Relaxed structures: Pmc21 ScAlN2(110) [wurtzite (10-10)] on I-43m Li3NbO4(110)

3 cells of ScAlN2(110) on 2 of Li3NbO4(110), with [1-11] along [001]; the film is strained by +0.6% and −2.2% in the plane and +0.8% along its normal. The learned potential PET-MAD placed the film on the substrate, for up to three pairs of terminations. DFT then relaxed up to 6 Å on each side of the interface, with the rest of the substrate held and the rest of the film rigid, and the same atoms of each slab alone.

The interface (42 Al, 72 Li, 84 N, 24 Nb, 96 O and 42 Sc atoms), relaxed in r2SCAN+rVV10:
360
Lattice="4.8263 6.8254 0 -9.6526 6.8254 0 0 0 51.2" pbc="T T F"
O -1.834 5.027 6.619
O -4.298 6.767 6.621
O 2.942 6.767 6.621
O -4.248 11.852 6.619
Li -2.736 3.428 6.831
Li -5.501 5.383 6.837
Li 1.738 5.383 6.837
Li -5.149 10.254 6.831
Nb -3.019 5.96 7.637
Nb -5.432 12.786 7.637
O -4.184 4.314 7.855
O -6.598 11.14 7.855
O -1.822 2.509 8.127
Li -0.711 4.368 8.095
O -6.675 5.939 8.128
O 0.564 5.939 8.128
O -9.096 7.607 8.149
Li -5.293 7.61 8.098
O -1.857 7.607 8.149
Li 1.947 7.61 8.098
O -4.235 9.335 8.127
Li -3.124 11.193 8.095
Li -7.689 9.596 8.29
Li -0.45 9.596 8.29
O 0.563 3.337 9.431
O -6.689 8.466 9.433
O 0.55 8.466 9.433
O -1.85 10.163 9.431
Nb -0.687 1.913 9.473
Li -3.118 3.368 9.477
Li -5.438 5.006 9.479
Li 1.801 5.006 9.479
O -1.857 5.27 9.462
Nb -7.617 6.813 9.472
O -4.063 6.83 9.463
Nb -0.377 6.813 9.472
O 3.177 6.83 9.463
Nb -3.1 8.739 9.473
Li -5.531 10.193 9.477
O -4.27 12.095 9.462
O -9.1 7.604 10.83
O -1.86 7.604 10.83
O -1.738 2.503 10.915
Li 1.899 2.685 10.922
O -4.17 4.341 10.903
O 3.07 4.341 10.903
O -6.712 6.02 10.916
O 0.528 6.02 10.916
O -4.151 9.328 10.915
Li -0.514 9.51 10.922
Li -0.517 4.251 11.105
Nb -3.09 5.869 11.122
Nb 4.149 5.868 11.122
Li -5.475 7.756 11.103
Li 1.764 7.756 11.103
Li -2.93 11.076 11.105
Li -2.925 3.306 12.33
Li -5.561 5.17 12.33
O -1.847 5.163 12.342
Li 1.679 5.17 12.33
O -4.17 6.805 12.342
O 3.07 6.805 12.342
Li -5.338 10.132 12.33
O -4.26 11.988 12.342
Li -0.734 1.757 12.506
O 0.657 3.392 12.493
Li -7.751 6.719 12.506
Li -0.512 6.719 12.506
O -6.673 8.575 12.493
Li -3.147 8.583 12.506
O 0.566 8.575 12.493
O -1.756 10.218 12.493
Nb 1.733 2.45 13.706
Nb -0.68 9.276 13.706
Li -0.655 4.345 13.759
Li -5.338 7.656 13.759
Li 1.902 7.656 13.759
Li -3.069 11.17 13.759
O 0.657 0.929 13.916
Li -2.925 6.102 13.944
Li 4.315 6.102 13.944
O -1.757 7.754 13.916
O -1.88 2.591 13.951
O -4.276 4.191 14.026
O 2.963 4.191 14.026
O -6.583 5.917 13.951
O 0.657 5.917 13.951
O -4.293 9.417 13.951
Li -0.655 1.549 15.373
Nb -2.785 3.413 15.373
O 0.762 3.413 15.373
O -1.88 5.055 15.373
Nb -5.507 5.338 15.373
Nb 1.733 5.337 15.373
Li -7.974 6.724 15.373
O -4.26 6.738 15.373
Li -0.734 6.724 15.373
O 2.979 6.738 15.373
Li -3.069 8.374 15.373
O -6.689 8.682 15.373
O 0.55 8.682 15.373
Nb -5.198 10.238 15.373
O -1.651 10.238 15.373
O -4.293 11.881 15.373
O -4.276 4.191 16.721
O 2.963 4.191 16.721
O 0.657 0.929 16.831
O -1.88 2.591 16.796
O -6.583 5.917 16.796
O 0.657 5.917 16.796
Li -2.925 6.102 16.803
Li 4.315 6.102 16.803
O -1.757 7.754 16.831
O -4.293 9.417 16.796
Nb 1.733 2.45 17.04
Li -0.655 4.345 16.987
Li -5.338 7.656 16.987
Li 1.902 7.656 16.987
Nb -0.68 9.276 17.04
Li -3.069 11.17 16.987
Li -0.734 1.757 18.241
Li -7.751 6.719 18.241
Li -0.512 6.719 18.241
Li -3.147 8.583 18.241
O 0.657 3.392 18.253
O -6.673 8.575 18.253
O 0.566 8.575 18.253
O -1.756 10.218 18.253
Li -2.925 3.306 18.417
Li -5.561 5.17 18.417
O -1.847 5.163 18.404
Li 1.679 5.17 18.417
O -4.17 6.805 18.404
O 3.07 6.805 18.404
Li -5.338 10.132 18.417
O -4.26 11.988 18.404
Nb -3.094 5.861 19.595
Nb 4.147 5.881 19.628
Li -5.473 7.763 19.64
Li -2.933 11.082 19.626
Li -0.506 4.237 19.696
Li 1.761 7.734 19.691
O -4.16 4.33 19.809
O 3.077 4.354 19.847
O -6.732 6.017 19.837
O -4.14 9.329 19.831
Li -0.474 9.504 19.844
O -1.731 2.49 19.896
Li 1.907 2.714 19.852
O 0.513 6.016 19.901
O -9.101 7.599 19.931
O -1.855 7.588 19.917
O -4.089 6.805 21.221
Nb -3.026 8.746 21.238
Li -3.127 3.255 21.26
Li -5.527 4.949 21.261
Li 1.779 5.03 21.304
O -1.864 5.246 21.299
Nb -7.636 6.844 21.274
O 3.186 6.836 21.313
O -6.68 8.485 21.317
Li -5.483 10.188 21.324
O -1.818 10.175 21.309
O -4.283 12.073 21.325
Nb -0.679 1.917 21.362
O 0.58 3.331 21.355
Nb -0.377 6.814 21.37
O 0.555 8.448 21.357
Li -5.284 7.673 22.445
Li -7.665 9.617 22.544
O -6.69 5.969 22.611
O -9.081 7.583 22.614
O -1.889 7.619 22.579
O -4.158 9.263 22.635
O -1.774 2.559 22.72
O -4.156 4.189 22.692
O 0.553 5.965 22.733
Li 1.942 7.631 22.735
Li -0.496 9.486 22.692
Li -3.059 11.153 22.683
Li -0.656 4.367 22.841
O 3 4.423 22.782
Nb -3.194 5.751 22.85
Nb -5.437 12.645 23.067
O -4.329 6.729 23.96
O 3.084 6.88 24.139
O -4.217 11.713 24.123
O -2.013 5.256 24.208
Li 1.702 5.343 24.246
Li -2.625 3.375 24.288
Li -6.205 6.519 24.306
Li -3.616 8.427 24.253
Sc -3.057 6.171 25.902
Sc -1.408 1.128 25.993
N 1.297 4.461 25.997
Sc -4.637 10.847 26.016
N -6.634 6.79 26.126
N -0.324 9.03 26.052
N -2.134 3.058 26.158
N -3.727 8.117 26.209
Al 1.801 2.795 26.456
Al 0.085 7.324 26.464
Al -6.175 5.109 26.563
N -5.41 12.607 26.581
Sc -0.604 4.206 26.917
N -4.414 4.969 26.925
N -6.116 9.625 26.939
Al -3.8 3.159 26.968
N 1.793 7.16 27.004
Al -5.397 7.888 27.013
N 0.416 1.801 27.123
Al 2.502 5.435 27.131
N -1.303 6.299 27.119
Sc -8.481 6.649 27.129
Sc -2.12 8.995 27.063
N -2.82 11.021 27.165
N -3.743 2.9 28.946
N -5.33 7.476 28.946
Al 0.27 2.165 29.034
N -0.275 3.965 28.999
N 2.638 5.138 29.031
Sc -4.499 5.442 28.969
Al -1.357 6.694 29.022
Sc 1.856 7.713 28.986
Sc -6.152 10.009 28.991
N -8.27 6.269 29.133
N -1.849 8.519 29.063
Al -2.939 11.298 29.092
N -6.071 4.473 29.867
Al 0.992 4.966 29.946
N 0.301 6.731 29.879
N -7.709 9.022 29.874
Al -0.558 9.531 29.938
N -1.143 1.285 30.022
Sc -2.055 3.746 29.97
N -2.743 5.822 30.038
Al -6.973 7.282 29.957
Sc -3.655 8.329 29.98
N -4.343 10.391 30.032
Sc -5.292 12.873 29.966
Al -1.256 1.621 31.932
N 1.158 4.656 31.852
Sc -6.12 4.902 31.877
Al -2.864 6.171 31.932
N -6.886 6.931 31.852
Sc 0.315 7.177 31.877
N -0.451 9.206 31.852
Sc -7.729 9.452 31.877
Al -4.473 10.722 31.932
N -1.796 3.433 31.988
N -3.404 7.983 31.988
N -5.013 12.533 31.988
N 0.395 1.633 32.799
N -1.214 6.183 32.799
N -2.823 10.733 32.799
Sc -3.608 3.232 32.909
Al -0.494 4.443 32.856
N -4.295 5.303 32.935
Sc 2.827 5.508 32.909
Al -8.538 6.718 32.856
N 2.14 7.578 32.935
Sc -5.217 7.783 32.909
Al -2.103 8.993 32.856
N -5.904 9.853 32.935
Sc 0.381 2.081 34.796
N -0.385 4.11 34.77
N -8.428 6.385 34.77
Sc -1.228 6.631 34.796
N -1.993 8.661 34.77
Sc -2.836 11.182 34.796
N -3.338 2.887 34.907
N 3.097 5.163 34.907
Al -4.407 5.626 34.851
N -4.947 7.438 34.907
Al 2.028 7.901 34.851
Al -6.016 10.176 34.851
N -1.148 1.087 35.718
N -2.756 5.637 35.718
N -4.365 10.188 35.718
Al -2.037 3.898 35.775
Sc 1.285 4.962 35.828
Sc -6.759 7.237 35.828
Al -3.645 8.448 35.775
Sc -0.324 9.512 35.828
Al -5.254 12.998 35.775
N -5.838 4.758 35.854
N 0.597 7.033 35.854
N -7.447 9.308 35.854
Sc -1.161 1.536 37.715
N -1.927 3.565 37.689
Sc -2.77 6.086 37.715
N -3.536 8.115 37.689
Sc -4.379 10.636 37.715
N -5.145 12.665 37.689
N 1.554 4.617 37.826
Al -5.95 5.081 37.77
N -6.49 6.892 37.826
Al 0.485 7.356 37.77
N -0.054 9.167 37.826
Al -7.558 9.631 37.77
N -4.299 5.092 38.637
N 2.136 7.367 38.637
N -5.908 9.642 38.637
Al -3.579 3.353 38.694
Sc -0.258 4.417 38.747
Al 2.856 5.628 38.694
Sc -8.302 6.692 38.747
Al -5.188 7.903 38.694
Sc -1.867 8.967 38.747
N 0.663 1.937 38.773
N -0.945 6.487 38.773
N -2.554 11.037 38.773
N -3.47 3.021 40.592
N 2.965 5.296 40.592
Sc -4.312 5.532 40.636
N -5.079 7.571 40.592
Sc 2.123 7.807 40.636
Sc -5.92 10.082 40.636
Al 0.554 2.248 40.691
Al -1.055 6.798 40.691
Al -2.664 11.348 40.691
N 0.003 4.064 40.757
N -8.041 6.34 40.757
N -1.606 8.615 40.757
Sc -1.827 3.849 41.627
N -5.845 4.556 41.565
Al 1.323 5.101 41.569
N 0.59 6.831 41.565
Al -6.721 7.377 41.569
Sc -3.436 8.399 41.627
N -7.454 9.106 41.565
Al -0.286 9.652 41.569
Sc -5.045 12.949 41.627
N -0.863 1.368 41.666
N -2.472 5.918 41.666
N -4.08 10.468 41.666
N 1.473 4.78 43.497
N -6.571 7.055 43.497
N -0.135 9.33 43.497
Al -0.983 1.663 43.642
Sc -5.854 4.996 43.605
Al -2.592 6.213 43.642
Sc 0.582 7.271 43.605
Sc -7.462 9.546 43.605
Al -4.201 10.764 43.642
N -1.567 3.472 43.663
N -3.176 8.023 43.663
N -4.785 12.573 43.663
Al -0.267 4.645 44.126
Al -8.31 6.921 44.126
Al -1.876 9.196 44.126
N 0.668 1.703 44.488
N -3.992 5.279 44.478
N -0.941 6.253 44.488
N 2.443 7.554 44.478
N -5.601 9.829 44.478
N -2.55 10.804 44.488
Sc -3.373 3.369 44.611
Sc 3.062 5.644 44.611
Sc -4.981 7.919 44.611

The strained slab of Pmc21 ScAlN2(110) [wurtzite (10-10)] alone (42 Al, 84 N and 42 Sc atoms), relaxed in r2SCAN+rVV10:
168
Lattice="4.8263 6.8254 0 -9.6526 6.8254 0 0 0 32" pbc="T T F"
Sc -1.428 1.51 6.707
Sc -3.037 6.061 6.707
Sc -4.646 10.614 6.706
N 1.302 4.489 6.834
N -6.742 6.765 6.834
N -0.307 9.039 6.834
N -2.148 3.364 6.86
N -3.756 7.914 6.86
N -5.366 12.467 6.86
Al 1.792 2.812 7.178
Al -6.253 5.088 7.178
Al 0.182 7.362 7.179
N -4.503 4.995 7.643
N 1.932 7.27 7.644
N -6.111 9.546 7.644
Al -3.828 3.226 7.678
Sc -0.524 4.327 7.712
Al 2.606 5.502 7.679
Sc -8.568 6.604 7.712
Al -5.436 7.777 7.678
Sc -2.133 8.878 7.711
N 0.356 1.818 7.815
N -1.253 6.367 7.815
N -2.862 10.919 7.814
N -3.73 2.916 9.649
N 2.705 5.191 9.649
N -5.338 7.466 9.649
Al 0.269 2.175 9.741
Sc -4.537 5.457 9.674
Al -1.339 6.724 9.741
Sc 1.898 7.733 9.674
Sc -6.146 10.008 9.674
Al -2.948 11.275 9.741
N -0.247 3.978 9.752
N -8.291 6.253 9.752
N -1.856 8.528 9.751
N -6.097 4.471 10.555
Al 1.051 4.99 10.619
N 0.338 6.747 10.555
Al -6.993 7.265 10.619
N -7.705 9.022 10.555
Al -0.558 9.54 10.619
N -1.13 1.29 10.72
Sc -2.054 3.777 10.668
N -2.739 5.841 10.72
Sc -3.662 8.327 10.668
N -4.348 10.391 10.72
Sc -5.271 12.877 10.668
N 1.163 4.661 12.539
N -6.881 6.936 12.539
N -0.446 9.211 12.539
Al -1.251 1.626 12.619
Sc -6.115 4.907 12.564
Al -2.859 6.176 12.619
Sc 0.32 7.182 12.564
Sc -7.724 9.457 12.564
Al -4.468 10.726 12.619
N -1.79 3.438 12.675
N -3.399 7.988 12.675
N -5.008 12.538 12.675
N 0.4 1.637 13.486
Al -0.489 4.448 13.543
N -1.209 6.188 13.486
Al -8.533 6.723 13.543
Al -2.098 8.998 13.543
N -2.818 10.738 13.486
Sc -3.603 3.237 13.596
N -4.29 5.308 13.622
Sc 2.832 5.512 13.596
N 2.145 7.583 13.622
Sc -5.212 7.788 13.596
N -5.899 9.858 13.622
Sc 0.386 2.086 15.483
N -0.38 4.115 15.457
Al -4.402 5.631 15.538
N -8.424 6.39 15.457
Sc -1.223 6.636 15.483
Al 2.033 7.906 15.538
N -1.988 8.666 15.457
Al -6.011 10.181 15.538
Sc -2.831 11.187 15.483
N -3.333 2.892 15.594
N 3.102 5.168 15.594
N -4.942 7.443 15.594
N -1.143 1.092 16.405
N -2.752 5.642 16.405
N -4.36 10.193 16.405
Al -2.031 3.903 16.462
N -5.833 4.762 16.541
Sc 1.29 4.967 16.515
N 0.602 7.037 16.541
Sc -6.754 7.242 16.515
Al -3.64 8.453 16.462
N -7.442 9.313 16.541
Sc -0.319 9.517 16.515
Al -5.249 13.003 16.462
Sc -1.157 1.541 18.401
N -1.922 3.57 18.376
Sc -2.765 6.091 18.401
N -3.531 8.12 18.376
Sc -4.374 10.641 18.401
N -5.14 12.67 18.376
N 1.559 4.622 18.513
Al -5.945 5.085 18.457
N -6.485 6.897 18.513
Al 0.49 7.361 18.457
N -0.05 9.172 18.513
Al -7.553 9.636 18.457
N -4.294 5.097 19.324
N 2.141 7.372 19.324
N -5.903 9.647 19.324
Al -3.574 3.357 19.381
Sc -0.253 4.422 19.434
Al 2.861 5.633 19.381
Sc -8.297 6.697 19.434
Al -5.183 7.908 19.381
Sc -1.862 8.972 19.434
N 0.668 1.942 19.459
N -0.94 6.492 19.459
N -2.549 11.042 19.459
N -3.465 3.026 21.279
N 2.97 5.301 21.279
Sc -4.307 5.536 21.323
N -5.074 7.576 21.279
Sc 2.128 7.811 21.323
Sc -5.915 10.087 21.323
Al 0.559 2.253 21.378
N 0.008 4.069 21.444
N -8.036 6.344 21.444
Al -1.05 6.803 21.378
N -1.601 8.62 21.444
Al -2.659 11.353 21.378
Sc -1.822 3.854 22.315
N -5.841 4.561 22.252
Al 1.328 5.106 22.256
N 0.595 6.836 22.252
Al -6.716 7.381 22.256
Sc -3.431 8.404 22.315
N -7.449 9.111 22.252
Al -0.281 9.657 22.256
Sc -5.04 12.954 22.315
N -0.858 1.373 22.353
N -2.467 5.923 22.353
N -4.075 10.473 22.353
N 1.478 4.785 24.184
N -6.566 7.06 24.184
N -0.131 9.335 24.184
Al -0.978 1.668 24.329
Sc -5.848 5.001 24.292
Al -2.587 6.218 24.329
Sc 0.587 7.276 24.292
Sc -7.457 9.551 24.292
Al -4.196 10.769 24.329
N -1.562 3.477 24.35
N -3.171 8.027 24.35
N -4.78 12.578 24.35
Al -0.262 4.65 24.812
Al -8.305 6.926 24.812
Al -1.871 9.201 24.812
N 0.673 1.708 25.175
N -3.987 5.284 25.165
N -0.936 6.258 25.175
N 2.448 7.559 25.165
N -5.596 9.834 25.165
N -2.545 10.809 25.175
Sc -3.368 3.374 25.298
Sc 3.067 5.649 25.298
Sc -4.976 7.924 25.298

The interface (42 Al, 72 Li, 84 N, 24 Nb, 96 O and 42 Sc atoms), relaxed in r2SCAN+rVV10:
360
Lattice="4.8263 6.8254 0 -9.6526 6.8254 0 0 0 51.2" pbc="T T F"
O -1.808 4.888 6.705
O -4.023 6.815 6.659
O 3.216 6.815 6.659
O -4.221 11.713 6.705
Li -0.569 1.458 6.805
Li -2.982 8.284 6.805
Li -2.768 3.32 6.92
Li -5.181 10.146 6.92
Nb -3.029 5.742 7.753
Nb -5.442 12.568 7.753
O -4.08 4.171 8.042
O -6.493 10.997 8.042
O -1.674 2.392 8.055
Li -0.544 4.406 8.079
Li -5.261 7.381 8.053
Li 1.978 7.381 8.053
O -4.087 9.217 8.055
Li -2.957 11.232 8.079
O -6.612 5.96 8.212
O 0.627 5.96 8.212
O -9.044 7.637 8.158
O -1.804 7.637 8.158
Li -7.675 9.55 8.38
Li -0.435 9.55 8.38
O 0.575 3.329 9.503
Li -5.417 4.974 9.482
Li 1.823 4.974 9.482
O -1.812 5.27 9.525
Nb -7.58 6.806 9.503
O -4.027 6.784 9.51
Nb -0.34 6.806 9.503
O 3.213 6.784 9.51
O -6.655 8.459 9.527
O 0.585 8.459 9.527
O -1.839 10.154 9.503
O -4.225 12.095 9.525
Nb -0.649 1.885 9.566
Li -3.123 3.282 9.588
Nb -3.062 8.711 9.566
Li -5.536 10.108 9.588
O 0.531 0.796 10.885
O -1.764 2.506 10.934
O -1.882 7.622 10.885
O -4.177 9.332 10.934
O -4.162 4.331 10.982
O -6.712 6.028 10.988
O 0.527 6.028 10.988
Li -7.74 9.507 10.991
Li -0.501 9.507 10.991
O -6.575 11.157 10.982
Li -0.5 4.287 11.143
Li -2.913 11.112 11.143
Nb -3.096 5.862 11.182
Nb 4.143 5.862 11.182
Li -5.505 7.734 11.158
Li 1.735 7.734 11.158
Li -2.925 3.306 12.388
Li -5.561 5.17 12.388
O -1.847 5.163 12.401
Li 1.679 5.17 12.388
O -4.17 6.805 12.401
O 3.07 6.805 12.401
Li -5.338 10.132 12.388
O -4.26 11.988 12.401
Li -0.734 1.757 12.565
O 0.657 3.392 12.552
Li -7.751 6.719 12.565
Li -0.512 6.719 12.565
O -6.673 8.575 12.552
Li -3.147 8.583 12.565
O 0.566 8.575 12.552
O -1.756 10.218 12.552
Nb 1.733 2.45 13.765
Li -0.655 4.345 13.818
Li -5.338 7.656 13.818
Li 1.902 7.656 13.818
Nb -0.68 9.276 13.765
Li -3.069 11.17 13.818
O 0.657 0.929 13.974
O -1.88 2.591 14.01
O -6.583 5.917 14.01
O 0.657 5.917 14.01
Li -2.925 6.102 14.003
Li 4.315 6.102 14.003
O -1.757 7.754 13.974
O -4.293 9.417 14.01
O -4.276 4.191 14.084
O 2.963 4.191 14.084
Li -0.655 1.549 15.432
Nb -2.785 3.413 15.432
O 0.762 3.413 15.432
O -1.88 5.055 15.432
Nb -5.507 5.338 15.432
Nb 1.733 5.337 15.432
Li -7.974 6.724 15.432
O -4.26 6.738 15.432
Li -0.734 6.724 15.432
O 2.979 6.738 15.432
Li -3.069 8.374 15.432
O -6.689 8.682 15.432
O 0.55 8.682 15.432
Nb -5.198 10.238 15.432
O -1.651 10.238 15.432
O -4.293 11.881 15.432
O -4.276 4.191 16.78
O 2.963 4.191 16.78
O 0.657 0.929 16.89
O -1.88 2.591 16.855
O -6.583 5.917 16.855
O 0.657 5.917 16.855
Li -2.925 6.102 16.862
Li 4.315 6.102 16.862
O -1.757 7.754 16.89
O -4.293 9.417 16.855
Li -0.655 4.345 17.046
Li -5.338 7.656 17.046
Li 1.902 7.656 17.046
Li -3.069 11.17 17.046
Nb 1.733 2.45 17.099
Nb -0.68 9.276 17.099
Li -0.734 1.757 18.299
O 0.657 3.392 18.312
Li -7.751 6.719 18.299
Li -0.512 6.719 18.299
O -6.673 8.575 18.312
Li -3.147 8.583 18.299
O 0.566 8.575 18.312
O -1.756 10.218 18.312
Li -2.925 3.306 18.476
Li -5.561 5.17 18.476
O -1.847 5.163 18.463
Li 1.679 5.17 18.476
O -4.17 6.805 18.463
O 3.07 6.805 18.463
Li -5.338 10.132 18.476
O -4.26 11.988 18.463
Li -0.516 4.212 19.737
Nb -3.089 5.867 19.679
Nb 4.14 5.864 19.661
Li -5.479 7.755 19.701
Li -2.934 11.094 19.722
O 3.06 4.343 19.847
Li 1.771 7.75 19.754
O -1.729 2.492 19.947
Li 1.884 2.716 19.912
O -4.166 4.348 19.903
O -6.702 6.013 19.896
O 0.494 6.021 19.929
O -4.172 9.322 19.948
Li -0.501 9.52 19.905
O -9.098 7.603 19.969
O -1.902 7.62 20.017
Li -3.104 3.281 21.326
Li -5.512 5.023 21.347
O 3.174 6.815 21.316
Nb -7.632 6.886 21.297
Li -5.573 10.108 21.304
O -4.265 12.064 21.307
Nb -0.682 1.911 21.427
O 0.554 3.334 21.409
Li 1.705 4.953 21.354
O -1.897 5.287 21.383
O -4.084 6.811 21.37
Nb -0.385 6.821 21.395
O -6.661 8.49 21.351
O 0.525 8.479 21.395
Nb -3.077 8.744 21.362
O -1.848 10.182 21.378
O -9.046 7.608 22.647
Li -0.494 9.559 22.6
O -1.805 2.534 22.745
O -6.771 6.035 22.721
O 0.54 5.987 22.718
Li -5.374 7.62 22.708
O -6.622 11.064 22.673
Li -3.008 11.245 22.673
Li 1.897 2.727 22.786
Li -0.603 4.389 22.849
O -1.894 7.644 22.757
O -4.11 9.311 22.821
O -4.129 4.219 22.861
Li 1.861 7.553 22.905
Nb -5.574 12.54 22.917
Nb -3.171 5.798 23.048
O 3.138 6.82 24.042
O -4.365 6.797 24.102
Li -2.786 3.308 24.177
O -1.826 5.184 24.204
Li -7.989 6.634 24.242
O -4.318 11.939 24.165
Li -2.973 8.218 24.407
Li -4.189 10.163 24.493
N -2.835 9.705 25.888
N -2.927 2.78 26.044
Sc -0.993 6.308 25.97
Sc 3.53 6.414 25.974
Sc -5.454 6.513 25.96
N 1.895 2.854 26.058
N -7.509 6.584 26.138
Al -1.171 2.854 26.441
N 1.548 6.422 26.388
Al -1.099 9.841 26.413
N -2.975 6.54 26.451
Al -6.052 9.848 26.55
N -0.477 1.262 26.916
Al -8.226 8.092 26.939
N -0.581 8.204 26.929
N -5.189 8.323 26.947
Sc -3.299 11.6 26.87
Al 1.288 8.129 27.031
N -0.801 4.527 27.14
N -5.434 4.643 27.089
Sc -3.277 4.614 27.071
Sc 1.325 4.555 27.082
Al -3.315 8.235 27.101
N -5.493 11.507 27.099
N -7.9 8.158 28.916
N -2.924 11.37 28.943
Sc -0.934 1.229 28.953
Al -5.866 4.645 28.993
Sc -5.737 8.092 28.951
Sc -0.922 8.082 28.973
N -3.055 8.231 28.999
N 1.711 8.184 28.953
Al -5.87 11.471 29.01
N -2.942 4.511 29.096
N 1.904 4.493 29.063
Al -1.079 4.601 29.072
N -5.337 9.89 29.846
Al 1.38 2.938 29.922
Al -3.474 2.96 29.94
N -0.51 3.016 29.853
Sc -8.149 6.293 29.939
Sc 1.481 6.28 29.945
Al -3.442 9.844 29.912
N -0.534 9.89 29.851
N -0.691 6.236 30.003
N -5.512 6.262 29.996
Sc -3.335 6.314 29.951
N 4.143 6.253 30.005
N -3.103 2.969 31.826
N 1.723 2.969 31.826
N -3.103 9.795 31.826
Sc -0.935 2.924 31.851
Al -5.873 6.256 31.906
Al -1.047 6.256 31.906
Al 3.78 6.256 31.906
Sc -5.761 9.749 31.851
Sc -0.935 9.749 31.851
N -7.761 6.162 31.963
N -2.935 6.162 31.963
N 1.891 6.162 31.963
Al -3.454 4.598 32.831
Al 1.373 4.598 32.831
N -5.334 4.697 32.774
N -0.507 4.697 32.774
Al -3.454 11.423 32.831
N -5.334 11.522 32.774
N -0.705 1.07 32.909
Sc -8.176 7.937 32.884
N -5.531 7.895 32.909
Sc -3.35 7.937 32.884
N -0.705 7.895 32.909
Sc 1.476 7.937 32.884
N -3.103 4.606 34.745
N 1.723 4.606 34.745
N -3.103 11.431 34.745
Al -1.047 1.067 34.825
Sc -5.761 4.56 34.77
Sc -0.935 4.56 34.77
Al -5.873 7.893 34.825
Al -1.047 7.893 34.825
Sc -5.761 11.385 34.77
N -7.761 7.798 34.882
N -2.935 7.798 34.882
N 1.891 7.798 34.882
Al -8.28 6.234 35.75
Al -3.454 6.234 35.75
Al 1.373 6.234 35.75
N -5.334 6.333 35.692
N -0.507 6.333 35.692
N 4.319 6.333 35.692
Sc -3.35 2.748 35.803
N -0.705 2.706 35.828
Sc 1.476 2.748 35.803
N -5.531 9.531 35.828
N -0.705 9.531 35.828
Sc -3.35 9.573 35.803
Al -1.047 2.704 37.744
N -7.93 6.242 37.664
Sc -5.761 6.196 37.689
N -3.103 6.242 37.664
Sc -0.935 6.196 37.689
N 1.723 6.242 37.664
Sc 3.891 6.196 37.689
Al -5.873 9.529 37.744
Al -1.047 9.529 37.744
N -2.935 2.609 37.801
N -7.761 9.434 37.801
N -2.935 9.434 37.801
N -0.507 1.144 38.611
N -5.334 7.969 38.611
N -0.507 7.969 38.611
N -5.531 4.342 38.747
N -0.705 4.342 38.747
Sc -3.35 4.384 38.721
Sc 1.476 4.384 38.721
Al -8.28 7.87 38.669
Al -3.454 7.87 38.669
Al 1.373 7.87 38.669
N -5.531 11.168 38.747
Sc -3.35 11.21 38.721
Sc -0.926 1.009 40.611
Sc -5.752 7.834 40.611
Sc -0.926 7.834 40.611
N -7.931 7.878 40.566
N -3.105 7.878 40.566
N 1.721 7.878 40.566
Al -5.861 4.342 40.666
N -2.931 4.255 40.732
Al -1.035 4.342 40.666
N 1.895 4.255 40.732
N -2.931 11.081 40.732
Al -5.861 11.167 40.666
Al -3.469 2.665 41.543
Al 1.358 2.665 41.543
N -0.517 2.78 41.539
Al -3.468 9.491 41.543
N -5.343 9.606 41.539
N -0.517 9.606 41.539
N -5.503 5.971 41.641
N -0.677 5.971 41.641
N 4.149 5.971 41.641
Sc -8.164 6.053 41.602
Sc -3.338 6.053 41.602
Sc 1.489 6.053 41.602
N -3.115 2.631 43.471
N 1.711 2.631 43.471
N -3.115 9.456 43.471
Sc -0.935 2.641 43.579
N -7.722 5.933 43.638
N -2.896 5.933 43.638
N 1.93 5.933 43.638
Al -5.822 5.986 43.616
Al -0.996 5.986 43.616
Al 3.831 5.986 43.616
Sc -5.761 9.466 43.579
Sc -0.935 9.466 43.579
Al -3.568 4.316 44.1
Al 1.258 4.316 44.1
Al -3.568 11.141 44.1
N -0.581 0.792 44.453
N -5.309 4.416 44.463
N -0.483 4.416 44.463
N -5.407 7.617 44.453
N -0.581 7.617 44.453
N -5.309 11.241 44.463
Sc -8.227 7.67 44.586
Sc -3.4 7.67 44.586
Sc 1.426 7.67 44.586
